Relaxed point defects in Ag2HgGeTe2S2 (Pmn21)

Each is one defect in a periodic cell, named by the atoms that it adds and removes. Nearby atoms may have rearranged, and its site needn't be the most stable one. Unless it was free, the lattice is the bulk crystal's, which may come from another functional.

Ge in place of one Ag atom (Ag11Ge7Hg6S12Te12, charge +2, atomic moments summing to 0.7 μB), loosely relaxed in r2SCAN+rVV10:
48
Lattice="0 7.2984 -6.8824 8.6016 0 -6.8824 -8.6016 -7.2984 -6.8824" pbc="T T T"
S 0.009 -0.955 -17.966
Ge 0.004 1.127 -17.157
S -0.009 -6 -14.908
S 0.052 1.23 -14.853
Te -2.29 -2.484 -14.668
Te 2.27 -2.492 -14.646
S 4.242 0.962 -14.564
Te 6.358 4.862 -14.62
S -4.205 0.969 -14.513
Ge 2.184 2.176 -13.964
Ag -2.151 -5.183 -13.854
Ag -2.075 2.176 -13.842
Hg -0.02 -1.263 -13.671
Ge -4.284 -1.135 -13.739
S -4.305 -1.278 -11.498
S 4.247 -1.3 -11.458
S 4.321 6.046 -11.453
Te 1.978 -4.822 -11.236
Te 2.066 2.432 -11.213
Te 6.591 2.444 -11.241
Te -2.047 -4.874 -11.116
S -0.007 -0.983 -11.084
Te -2.014 2.515 -11.124
Ag -6.457 -2.123 -10.481
Ag -2.176 -2.135 -10.522
Hg -4.345 1.106 -10.51
Ag 6.464 5.159 -10.503
Ag 2.106 -2.161 -10.435
Ag 2.182 5.204 -10.442
Ge -0.047 1.096 -10.293
Hg -4.366 -6.212 -10.227
Hg 4.441 0.996 -10.244
S 0.019 1.268 -8.059
Te -2.307 -2.406 -7.791
Te 2.216 -2.381 -7.702
S 4.311 0.942 -7.655
Te 2.273 4.838 -7.736
Ag -6.399 -5.246 -7.082
Ag -2.171 2.117 -7.095
Ag 2.166 2.084 -7.024
Ge -4.354 -1.165 -6.805
Ge 4.357 -1.132 -6.79
Hg 0.031 6.268 -6.825
Hg -0.183 -0.978 -6.711
Te 2.031 2.458 -4.32
S 0.015 -0.96 -4.172
Ag -2.187 -2.006 -3.557
Ge 0.009 1.153 -3.377

Ge in place of one Hg atom (Ag12Ge7Hg5S12Te12, charge +2), loosely relaxed in r2SCAN+rVV10:
48
Lattice="0 7.2984 -6.8824 8.6016 0 -6.8824 -8.6016 -7.2984 -6.8824" pbc="T T T"
S 0.025 -1.023 -18.039
Ge -0.014 1.022 -17.188
S 0.005 -6.028 -14.891
S 0.011 1.081 -14.794
Te -2.11 -2.348 -14.566
Te 6.339 4.81 -14.638
Te 2.116 -2.393 -14.538
S -4.283 1 -14.534
S 4.295 0.991 -14.529
Ag -2.115 2.15 -13.89
Ag 2.156 2.195 -13.914
Ag -2.086 -5.173 -13.78
Ge 0.008 -0.969 -13.76
Ge -4.295 -1.056 -13.665
S 4.281 -1.26 -11.48
S 4.34 5.98 -11.479
S -4.279 -1.277 -11.442
S -0.016 -0.905 -11.425
Te 6.533 2.418 -11.184
Te -2.09 2.498 -11.179
Te 2.065 2.497 -11.193
Te 1.994 -4.854 -11.089
Te -2.056 -4.904 -11.033
Ag -2.071 -2.105 -10.546
Ag 2.078 -2.044 -10.545
Ag 6.496 5.116 -10.467
Ag 2.155 5.242 -10.459
Ag -6.456 -2.147 -10.406
Ge -0.014 1.246 -10.36
Hg -4.434 -6.298 -10.303
Hg -4.324 1.051 -10.258
Hg 4.269 1.069 -10.191
S 0 1.168 -8.13
Te -2.333 -2.436 -7.826
Te 2.26 -2.399 -7.819
Te 2.396 4.803 -7.753
S 4.357 0.986 -7.591
Ag 2.113 2.039 -7.064
Ag -2.089 2.066 -7.049
Hg 0.05 6.167 -6.951
Ag -6.457 -5.25 -6.939
Hg -0.027 -1.154 -6.768
Ge -4.303 -1.072 -6.816
Ge 4.331 -1.131 -6.834
Te 2.001 2.464 -4.333
S -0.005 -0.947 -4.192
Ag -2.175 -2.068 -3.581
Ge -0.023 1.151 -3.371

Ge in place of one Hg atom (Ag12Ge7Hg5S12Te12, charge +1, atomic moments summing to 0.7 μB), relaxed in r2SCAN+rVV10:
48
Lattice="0 7.2984 -6.8824 8.6016 0 -6.8824 -8.6016 -7.2984 -6.8824" pbc="T T T"
S 0.007 -0.973 -18.026
Ge -0.018 1.106 -17.211
S 0.009 -6.03 -14.906
S 0.015 1.18 -14.913
Te -2.17 -2.392 -14.619
Te 2.185 -2.419 -14.607
Te 6.334 4.837 -14.647
S -4.261 0.969 -14.542
S 4.307 0.958 -14.548
Ag -2.108 -5.161 -13.867
Ag -2.098 2.096 -13.876
Ag 2.158 2.115 -13.903
Ge -4.286 -1.107 -13.701
Ge 0.009 -0.931 -13.703
S -4.282 -1.274 -11.469
S 4.291 -1.265 -11.488
S 4.318 6.012 -11.483
Te 2.007 -4.833 -11.183
S -0.009 -0.936 -11.158
Te 6.542 2.431 -11.17
Te -2.055 2.45 -11.163
Te 2.015 2.462 -11.187
Te -2.063 -4.863 -11.131
Ag -6.457 -2.119 -10.46
Ag -2.125 -2.108 -10.47
Ag 2.127 -2.076 -10.479
Ag 2.158 5.202 -10.455
Ag 6.47 5.152 -10.493
Hg -4.385 -6.262 -10.284
Hg -4.346 1.066 -10.283
Ge -0.017 1.164 -10.263
Hg 4.252 1.071 -10.241
S -0.002 1.239 -8.028
Te -2.295 -2.465 -7.756
Te 2.272 -2.444 -7.762
Te 2.332 4.822 -7.743
S 4.345 0.964 -7.635
Ag -6.425 -5.214 -7.026
Ag -2.14 2.109 -7.022
Ag 2.162 2.066 -7.033
Hg 0.02 6.199 -6.885
Ge -4.305 -1.117 -6.834
Hg -0.002 -1.105 -6.797
Ge 4.319 -1.135 -6.838
Te 2.004 2.458 -4.312
S 0 -0.958 -4.202
Ag -2.167 -2.104 -3.603
Ge -0.022 1.134 -3.379

Ag in place of one Hg atom (Ag25Ge12Hg11S24Te24, charge -1), relaxed in r2SCAN+rVV10:
96
Lattice="8.6016 7.2984 -6.8824 -8.6016 7.2984 -6.8824 0 14.5969 6.8824" pbc="T T T"
S 0.009 13.665 -11.122
Ag -2.116 12.503 -10.456
Ag 2.156 12.531 -10.46
Ge 0.001 15.75 -10.288
S -0.005 8.563 -8.05
S -0.004 15.875 -8.037
S -0.008 23.255 -7.994
S -4.334 8.222 -7.663
S 4.321 8.221 -7.669
Te -2.255 12.118 -7.742
Te 2.258 12.117 -7.747
Te -2.259 19.431 -7.724
Te 2.25 19.437 -7.742
S -4.27 15.503 -7.632
S 4.245 15.496 -7.643
Ag -6.429 9.517 -7.063
Ag 6.413 9.504 -7.054
Ag -2.179 9.361 -7.044
Ag 2.164 9.365 -7.038
Ag -2.146 16.69 -6.986
Ag 2.132 16.711 -6.983
Ge -4.332 13.391 -6.854
Ge 4.33 13.389 -6.851
Hg 0.004 13.546 -6.857
Hg -0.003 20.915 -6.916
Hg -0.012 28.204 -6.864
S -4.273 5.987 -4.59
S 4.311 5.985 -4.592
S -4.261 13.245 -4.597
S 4.284 13.248 -4.593
S -4.287 20.593 -4.59
S 4.309 20.595 -4.593
Te -6.553 9.744 -4.305
Te -2.061 9.739 -4.326
Te 2.06 9.736 -4.32
Te 6.546 9.736 -4.3
Te -6.565 17.049 -4.257
Te -2.058 17.035 -4.268
Te 2.049 17.045 -4.264
Te 6.555 17.039 -4.275
S 0.005 20.954 -4.269
Te -2.059 24.335 -4.278
Te 2.052 24.348 -4.268
S 0.009 6.362 -4.204
S 0.006 13.657 -4.221
Ag -6.461 12.501 -3.6
Ag 6.479 12.484 -3.572
Ag -6.453 19.815 -3.557
Ag -2.114 19.792 -3.572
Ag 2.141 19.808 -3.583
Ag -2.135 5.229 -3.48
Ag 2.172 5.243 -3.493
Ag -2.1 12.464 -3.512
Ag 2.124 12.466 -3.532
Hg -4.306 8.317 -3.37
Hg 4.3 8.308 -3.356
Ge 0 8.466 -3.403
Hg -4.33 15.555 -3.449
Hg 4.31 15.56 -3.445
Ge -0.001 15.735 -3.392
Hg -4.333 22.906 -3.395
Hg 4.326 22.913 -3.407
Ge -0.001 23.02 -3.415
S -0.008 1.304 -1.157
S -0.006 8.682 -1.191
S -0.008 15.872 -1.141
Te -2.252 19.437 -0.855
Te 2.241 19.443 -0.86
Te -2.137 4.937 -0.769
Te 2.136 4.942 -0.779
Te -2.27 12.07 -0.802
Te 2.26 12.077 -0.811
S -4.297 15.508 -0.806
S 4.27 15.508 -0.803
Te -6.357 19.438 -0.842
Te 6.35 19.427 -0.843
Ag -2.184 9.254 -0.098
Ag 2.155 9.27 -0.076
Ag -6.401 16.698 -0.101
Ag -2.183 16.687 -0.122
Ag 2.156 16.705 -0.113
Ag 6.378 16.678 -0.11
Ge -4.299 13.436 0.041
Ge 4.289 13.434 0.044
Hg -0.005 13.538 -0.012
Ge -4.304 20.734 0.046
Ge 4.299 20.735 0.044
Hg -0.007 20.878 0.094
Ag 0.006 6.562 0.167
S 0.005 13.667 2.641
Te -2.041 17.073 2.595
Te 2.034 17.072 2.608
S 0 6.374 2.689
Ag -2.122 12.497 3.324
Ge -0.004 8.42 3.525
Ge -0.005 15.742 3.478
